Relaxed surfaces of Ag4In3MgCd8ISe15 (Pm)

Miller indices refer to the conventional cell with roughly a = 8.6 Å, b = 8.6 Å, c = 12.0 Å, beta = 90.0°. A slab's termination, or an adsorbate's site, needn't be the most stable one. Unless it was free, the lattice is the bulk crystal's, which may come from another functional.

A (100) slab (8 Ag, 16 Cd, 2 I, 6 In, 2 Mg and 30 Se atoms), relaxed in r2SCAN with the first 31 atoms held:
64
Lattice="8.73 0 0 0 12.1146 0 0 0 29.7157" pbc="T T F"
Se 0 10.61 11.549
Cd 2.244 2.97 11.614
Cd 6.486 2.97 11.614
Se 4.365 4.563 11.581
Cd 2.157 9.134 11.595
Cd 6.573 9.134 11.595
Se 4.365 10.608 11.601
Se 0 4.469 11.676
In 0 6.232 13.552
Se 2.22 1.428 13.797
Se 6.51 1.428 13.797
Ag 4.365 6.026 13.777
Se 2.191 7.553 13.769
Se 6.539 7.553 13.769
Ag 0 11.99 13.79
In 4.365 12.039 13.763
I 0 4.532 15.945
Se 4.365 10.571 15.919
Se 4.365 4.554 15.993
Cd 2.128 9.111 15.958
Cd 6.602 9.111 15.958
Se 0 10.614 16.039
Cd 2.449 2.739 16.066
Cd 6.281 2.739 16.066
Ag 4.365 0.008 18.108
Se 2.245 7.533 18.132
Se 6.485 7.533 18.132
Se 2.106 1.384 18.227
Se 6.624 1.384 18.227
In 4.365 6.02 18.169
Mg 0 12.028 18.166
Se 4.365 10.703 6.812
I 0 4.549 6.915
Se 4.365 4.778 7.222
Se 0 10.757 7.234
Cd 2.264 9.627 7.77
Cd 6.466 9.627 7.77
Cd 2.376 3.301 7.955
Cd 6.354 3.301 7.955
Ag 4.365 11.816 9.172
Se 2.177 7.546 9.417
Se 6.553 7.546 9.417
Mg 0 12.079 9.419
Se 2.19 1.35 9.53
Se 6.54 1.35 9.53
In 4.365 6.158 9.501
Ag 0 6.034 9.565
Ag 0 6.244 18.502
Se 4.365 4.485 20.248
Se 0 10.49 20.192
Se 4.365 10.486 20.26
Cd 2.207 2.912 20.4
Cd 6.523 2.912 20.4
Se 0 4.43 20.39
Cd 2.15 9.014 20.448
Cd 6.58 9.014 20.448
Ag 0 0.381 21.847
In 4.365 0.352 21.878
Ag 4.365 6.496 21.921
In 0 6.456 21.965
Se 2.232 1.493 22.616
Se 6.498 1.493 22.616
Se 2.145 7.583 22.666
Se 6.585 7.583 22.666

A (100) slab (8 Ag, 16 Cd, 2 I, 6 In, 2 Mg and 30 Se atoms), relaxed in r2SCAN with the first 32 atoms held:
64
Lattice="8.73 0 0 0 12.1146 0 0 0 30.0463" pbc="T T F"
I 0 4.532 11.597
Se 4.365 4.554 11.645
Cd 2.128 9.111 11.61
Cd 6.602 9.111 11.61
Se 4.365 10.571 11.57
Cd 2.449 2.739 11.717
Cd 6.281 2.739 11.717
Se 0 10.614 11.691
Ag 4.365 0.008 13.76
In 4.365 6.02 13.82
Se 2.245 7.533 13.783
Se 6.485 7.533 13.783
Mg 0 12.028 13.817
Se 2.106 1.384 13.878
Se 6.624 1.384 13.878
Ag 0 6.226 14.127
Se 0 10.573 15.919
Cd 2.244 2.934 15.984
Cd 6.486 2.934 15.984
Se 0 4.432 16.046
Se 4.365 4.527 15.951
Cd 2.157 9.098 15.966
Cd 6.573 9.098 15.966
Se 4.365 10.571 15.972
In 0 6.195 17.922
Ag 4.365 5.99 18.148
Se 2.191 7.516 18.139
Se 6.539 7.516 18.139
In 4.365 12.002 18.133
Se 2.22 1.391 18.167
Se 6.51 1.391 18.167
Ag 0 11.954 18.161
Se 4.365 4.572 6.842
Se 0 10.676 6.829
Se 4.365 10.703 7.247
Se 0 4.542 7.285
Cd 2.062 9.539 7.809
Cd 6.668 9.539 7.809
Cd 2.348 3.417 7.883
Cd 6.382 3.417 7.883
Ag 4.365 5.669 9.199
In 0 6.259 9.185
Ag 0 11.597 9.259
Se 2.253 7.487 9.44
Se 6.477 7.487 9.44
In 4.365 12.087 9.44
Se 2.141 1.365 9.48
Se 6.589 1.365 9.48
I 0 4.412 20.229
Se 4.365 4.353 20.227
Se 4.365 10.544 20.273
Cd 2.142 9.059 20.413
Cd 6.588 9.059 20.413
Se 0 10.553 20.393
Cd 2.432 2.524 20.57
Cd 6.298 2.524 20.57
In 4.365 6.33 21.841
Ag 0 6.686 22.043
Mg 0 0.286 22.12
Ag 4.365 0.425 22.098
Se 2.31 7.581 22.609
Se 6.42 7.581 22.609
Se 2.098 1.438 22.825
Se 6.632 1.438 22.825

A (010) slab (8 Ag, 16 Cd, 2 I, 6 In, 2 Mg and 30 Se atoms), relaxed in r2SCAN with the first 31 atoms held:
64
Lattice="8.719 0 0 0.0506 12.1145 0 0 0 29.7537" pbc="T T F"
Se 4.353 4.527 11.579
Se 8.709 4.526 11.633
Cd 6.573 9.117 11.58
Se 0.044 10.65 11.604
Cd 2.173 2.959 11.695
Cd 6.529 2.953 11.667
Se 4.474 10.676 11.717
Mg 4.369 0.032 13.824
Ag 8.712 0.088 13.824
Se 2.248 1.455 13.824
Se 6.476 1.478 13.824
Ag 4.703 5.833 13.824
In 8.498 5.847 13.824
I 2.179 7.537 13.824
Se 6.629 7.618 13.824
Se 4.474 10.676 15.93
Cd 2.173 2.959 15.952
Cd 6.529 2.953 15.98
Se 8.709 4.526 16.015
Se 0.044 10.65 16.044
Se 4.353 4.527 16.068
Cd 6.573 9.117 16.067
Cd 2.307 9.33 16.273
In 8.685 0.04 18.189
Se 2.128 1.499 18.189
Se 6.529 1.48 18.189
In 4.397 6.039 18.189
Ag 8.724 6.052 18.189
Se 2.227 7.515 18.189
Se 6.534 7.524 18.189
Ag 4.361 12.052 18.189
Se 0.026 4.594 6.882
Se 4.389 10.678 6.851
Se 4.373 4.632 7.331
Se 8.739 10.691 7.324
Cd 2.337 9.513 7.803
Cd 2.07 3.443 7.882
Cd 6.689 3.456 7.868
Cd 6.423 9.52 7.856
Ag 8.734 5.751 9.207
Ag 4.403 11.685 9.254
In 8.704 0.06 9.454
Se 2.223 1.408 9.513
Se 6.477 1.415 9.485
In 4.383 6.093 9.467
Se 2.164 7.488 9.48
Se 6.604 7.475 9.491
Cd 2.295 9.31 11.396
Se 4.323 4.415 20.211
Se 8.708 4.382 20.246
Cd 2.272 9.303 20.156
Cd 6.56 9.143 20.335
Se 8.755 10.667 20.348
Cd 6.489 2.8 20.518
Se 4.44 10.657 20.47
Cd 2.165 2.769 20.567
Ag 5.023 6.235 21.782
In 8.536 6.311 21.809
Ag 8.713 0.633 22.094
Mg 4.362 0.444 22.162
I 2.258 7.46 22.597
Se 6.747 7.796 22.705
Se 2.261 1.588 22.819
Se 6.456 1.623 22.783

A (010) slab (16 Ag, 32 Cd, 4 I, 12 In, 4 Mg and 60 Se atoms), relaxed in r2SCAN with the first 80 atoms held:
128
Lattice="8.719 0 0 0.1011 24.229 0 0 0 31.86" pbc="T T F"
In 8.685 0.04 11.565
Se 2.128 1.499 11.565
Se 6.529 1.48 11.565
In 4.397 6.039 11.565
Ag 8.724 6.052 11.565
Se 2.227 7.515 11.565
Se 6.534 7.524 11.565
Ag 4.361 12.052 11.565
In 8.735 12.154 11.565
Se 2.178 13.613 11.565
Se 6.579 13.594 11.565
In 4.447 18.154 11.565
Ag 8.775 18.166 11.565
Se 2.278 19.63 11.565
Se 6.584 19.639 11.565
Ag 4.412 24.166 11.565
Cd 2.307 9.33 13.481
Cd 2.358 21.445 13.481
Se 4.353 4.527 13.685
Se 8.709 4.526 13.739
Cd 6.573 9.117 13.686
Se 0.044 10.65 13.71
Se 4.404 16.641 13.685
Se 8.76 16.64 13.739
Cd 6.624 21.231 13.686
Se 0.094 22.765 13.71
Cd 2.173 2.959 13.802
Cd 6.529 2.953 13.773
Se 4.474 10.676 13.824
Cd 2.224 15.073 13.802
Cd 6.58 15.068 13.773
Se 4.524 22.79 13.824
Mg 4.369 0.032 15.93
Ag 8.712 0.088 15.93
Se 2.248 1.455 15.93
Se 6.476 1.478 15.93
Ag 4.703 5.833 15.93
In 8.498 5.847 15.93
I 2.179 7.537 15.93
Se 6.629 7.618 15.93
Mg 4.419 12.147 15.93
Ag 8.763 12.203 15.93
Se 2.298 13.569 15.93
Se 6.527 13.592 15.93
Ag 4.753 17.948 15.93
In 8.548 17.962 15.93
I 2.23 19.652 15.93
Se 6.68 19.733 15.93
Se 4.474 10.676 18.036
Se 4.524 22.79 18.036
Cd 2.173 2.959 18.058
Cd 6.529 2.953 18.087
Se 8.709 4.526 18.121
Cd 2.224 15.073 18.058
Cd 6.58 15.068 18.087
Se 8.76 16.64 18.121
Se 4.353 4.527 18.175
Cd 6.573 9.117 18.174
Se 0.044 10.65 18.15
Se 4.404 16.641 18.175
Cd 6.624 21.231 18.174
Se 0.094 22.765 18.15
Cd 2.307 9.33 18.379
Cd 2.358 21.445 18.379
In 8.685 0.04 20.295
Se 2.128 1.499 20.295
Se 6.529 1.48 20.295
In 4.397 6.039 20.295
Ag 8.724 6.052 20.295
Se 2.227 7.515 20.295
Se 6.534 7.524 20.295
Ag 4.361 12.052 20.295
In 8.735 12.154 20.295
Se 2.178 13.613 20.295
Se 6.579 13.594 20.295
In 4.447 18.154 20.295
Ag 8.775 18.166 20.295
Se 2.278 19.63 20.295
Se 6.584 19.639 20.295
Ag 4.412 24.166 20.295
Se 2.239 1.657 6.932
Se 6.424 1.68 6.961
I 2.253 7.527 7.206
Se 6.702 7.884 7.156
Mg 4.334 0.538 7.567
Ag 8.69 0.756 7.594
Ag 4.926 6.339 8.009
In 8.53 6.453 8.02
Se 8.778 16.982 9.145
Se 4.405 22.763 9.15
Cd 2.151 2.852 9.196
Cd 6.496 2.865 9.239
Se 4.427 10.898 9.194
Se 8.773 22.847 9.328
Se 0.048 10.693 9.45
Se 4.428 16.76 9.409
Se 4.322 4.425 9.539
Se 8.695 4.423 9.49
Cd 6.444 9.343 9.514
Cd 2.386 9.484 9.711
Cd 2.261 21.577 9.876
Cd 6.549 21.623 9.93
Cd 6.79 15.64 9.976
Cd 2.065 15.661 9.967
Cd 2.014 3.547 21.893
Cd 6.739 3.526 21.884
Cd 6.499 9.509 21.93
Cd 2.21 9.463 21.984
Cd 2.437 21.598 22.149
Se 4.372 16.539 22.321
Cd 6.495 21.457 22.346
Se 8.746 16.538 22.37
Se 0.099 22.807 22.41
Se 4.378 4.645 22.451
Se 8.722 10.733 22.532
Cd 6.546 14.979 22.621
Se 8.727 4.868 22.715
Se 4.355 10.648 22.71
Cd 2.201 14.966 22.664
Se 4.477 23.013 22.666
In 8.58 18.567 23.84
Ag 4.977 18.454 23.851
Mg 4.385 12.652 24.293
Ag 8.741 12.87 24.266
I 2.303 19.642 24.654
Se 6.752 19.998 24.704
Se 2.289 13.772 24.928
Se 6.474 13.795 24.899
